Relaxed structures: Fm-3m NdTe(100) on Fm-3m LaS(100)

8 cells of NdTe(100) on 9 of LaS(100), with [010] along [011]; the film is strained by −1.8% and −1.8% in the plane and +0.5% along its normal. The learned potential PET-MAD placed the film on the substrate, for up to three pairs of terminations. DFT then relaxed up to 6 Å on each side of the interface, with the rest of the substrate held and the rest of the film rigid, and the same atoms of each slab alone.

The interface (36 La, 32 Nd, 36 S and 32 Te atoms), relaxed in r2SCAN+rVV10:
136
Lattice="12.443 0 0 0 12.443 0 0 0 35.84" pbc="T T F"
S -0.001 0.006 6.74
S 4.146 0.006 6.74
S 8.294 0.006 6.74
S -0.001 4.153 6.74
S 4.146 4.153 6.74
S 8.294 4.153 6.74
S -0.001 8.301 6.74
S 4.146 8.301 6.74
S 8.294 8.301 6.74
La 2.072 2.08 6.988
La 6.219 2.08 6.988
La 10.367 2.08 6.988
La 2.072 6.227 6.988
La 6.219 6.227 6.988
La 10.367 6.227 6.988
La 2.072 10.375 6.988
La 6.219 10.375 6.988
La 10.367 10.375 6.988
La 0 0.004 9.785
La 4.148 0.004 9.785
La 8.295 0.004 9.785
S 2.072 2.078 9.794
S 6.22 2.078 9.794
S 10.367 2.078 9.794
La 0 4.152 9.785
La 4.148 4.152 9.785
La 8.295 4.152 9.785
S 2.072 6.226 9.794
S 6.22 6.226 9.794
S 10.367 6.226 9.794
La 0 8.3 9.785
La 4.148 8.3 9.785
La 8.295 8.3 9.785
S 2.072 10.374 9.794
S 6.22 10.374 9.794
S 10.367 10.374 9.794
La 6.221 2.085 12.635
La 2.078 6.228 12.637
La 10.364 6.228 12.638
La 6.221 10.37 12.64
S -0.001 0.004 12.745
La 2.074 2.082 12.682
La 10.368 2.083 12.681
La 2.076 10.374 12.678
La 10.366 10.374 12.677
S 4.154 0.007 12.753
S 8.288 0.007 12.753
S 0 4.162 12.753
S 4.145 4.152 12.796
S 8.297 4.151 12.795
La 6.221 6.23 12.762
S 0 8.296 12.753
S 4.144 8.304 12.792
S 8.299 8.305 12.791
S 6.222 2.06 15.495
S 2.046 6.233 15.5
S 10.398 6.233 15.502
S 6.222 10.413 15.509
La 0.003 0.029 15.587
S 2.099 2.103 15.627
S 10.345 2.102 15.624
S 2.087 10.36 15.608
S 10.356 10.361 15.607
La 4.109 0.01 15.671
La 8.333 0.01 15.672
La 0 4.114 15.668
La 4.177 4.191 15.731
La 8.266 4.193 15.729
La 0 8.338 15.674
La 4.192 8.268 15.719
La 8.251 8.266 15.718
S 6.22 6.219 15.879
Te 6.207 3.011 18.828
Te 12.428 2.981 18.804
Te 3.096 6.116 18.812
Te 9.319 6.116 18.808
Te 6.207 9.234 18.792
Te 12.428 9.238 18.842
Te 3.077 12.336 18.822
Te 9.334 12.337 18.826
Nd 6.208 6.128 19.357
Nd 3.075 2.986 19.539
Nd 9.339 2.987 19.541
Nd 12.429 6.112 19.548
Nd 6.206 12.342 19.547
Nd 3.078 9.248 19.556
Nd 9.337 9.248 19.559
Nd 12.427 12.327 19.673
Nd 6.207 3.003 22.018
Nd 12.428 2.991 22.034
Nd 3.091 6.12 22.011
Nd 9.323 6.12 22.009
Nd 6.207 9.235 22.002
Nd 3.079 12.338 22.046
Nd 9.335 12.338 22.05
Nd 12.428 9.247 22.061
Te 3.104 3.018 22.637
Te 9.309 3.019 22.638
Te 6.207 6.12 22.552
Te 12.428 6.115 22.637
Te 3.11 9.218 22.645
Te 9.304 9.217 22.646
Te 6.207 12.339 22.636
Te 12.429 12.346 22.707
Te 6.208 3.007 25.573
Te 12.43 3.007 25.573
Te 3.098 6.117 25.573
Te 9.319 6.117 25.573
Te 6.208 9.228 25.573
Te 12.43 9.228 25.573
Te 3.098 12.339 25.573
Te 9.319 12.339 25.573
Nd 3.097 3.007 25.803
Nd 9.318 3.007 25.803
Nd 6.207 6.118 25.803
Nd 12.429 6.118 25.803
Nd 3.097 9.228 25.803
Nd 9.318 9.228 25.803
Nd 6.207 12.339 25.803
Nd 12.429 12.339 25.803
Nd 6.202 3.015 28.679
Nd 12.424 3.015 28.679
Nd 3.092 6.126 28.679
Nd 9.313 6.126 28.679
Nd 6.202 9.236 28.679
Nd 12.424 9.236 28.679
Nd 3.092 12.347 28.679
Nd 9.313 12.347 28.679
Te 3.092 3.014 29.195
Te 9.314 3.014 29.195
Te 6.203 6.125 29.195
Te 12.425 6.125 29.195
Te 3.092 9.235 29.195
Te 9.314 9.235 29.195
Te 6.203 12.346 29.195
Te 12.425 12.346 29.195

The strained slab of Fm-3m NdTe(100) alone (32 Nd and 32 Te atoms), relaxed in r2SCAN+rVV10:
64
Lattice="12.443 0 0 0 12.443 0 0 0 24" pbc="T T F"
Te 6.212 3.058 6.793
Te 12.434 3.058 6.793
Te 3.102 6.169 6.793
Te 9.323 6.169 6.793
Te 6.212 9.28 6.793
Te 12.434 9.28 6.793
Te 3.102 12.39 6.793
Te 9.323 12.39 6.793
Nd 3.102 3.058 7.483
Nd 9.323 3.058 7.483
Nd 6.212 6.169 7.483
Nd 12.434 6.169 7.483
Nd 3.102 9.28 7.483
Nd 9.323 9.28 7.483
Nd 6.212 12.39 7.483
Nd 12.434 12.39 7.483
Nd 6.213 3.057 10.02
Nd 12.434 3.057 10.02
Nd 3.102 6.168 10.02
Nd 9.323 6.168 10.02
Nd 6.213 9.278 10.02
Nd 12.434 9.278 10.02
Nd 3.102 12.389 10.02
Nd 9.323 12.389 10.02
Te 3.102 3.057 10.591
Te 9.323 3.057 10.591
Te 6.213 6.168 10.591
Te 12.434 6.168 10.591
Te 3.102 9.278 10.591
Te 9.323 9.278 10.591
Te 6.213 12.389 10.591
Te 12.434 12.389 10.591
Te 6.212 3.053 13.527
Te 12.434 3.053 13.527
Te 3.102 6.164 13.527
Te 9.323 6.164 13.527
Te 6.212 9.275 13.527
Te 12.434 9.275 13.527
Te 3.102 12.385 13.527
Te 9.323 12.385 13.527
Nd 3.1 3.053 13.757
Nd 9.322 3.053 13.757
Nd 6.211 6.164 13.757
Nd 12.433 6.164 13.757
Nd 3.1 9.275 13.757
Nd 9.322 9.275 13.757
Nd 6.211 12.386 13.757
Nd 12.433 12.386 13.757
Nd 6.206 3.061 16.633
Nd 12.428 3.061 16.633
Nd 3.096 6.172 16.633
Nd 9.317 6.172 16.633
Nd 6.206 9.283 16.633
Nd 12.428 9.283 16.633
Nd 3.096 12.394 16.633
Nd 9.317 12.394 16.633
Te 3.096 3.06 17.149
Te 9.318 3.06 17.149
Te 6.207 6.171 17.149
Te 12.428 6.171 17.149
Te 3.096 9.282 17.149
Te 9.318 9.282 17.149
Te 6.207 12.393 17.149
Te 12.428 12.393 17.149
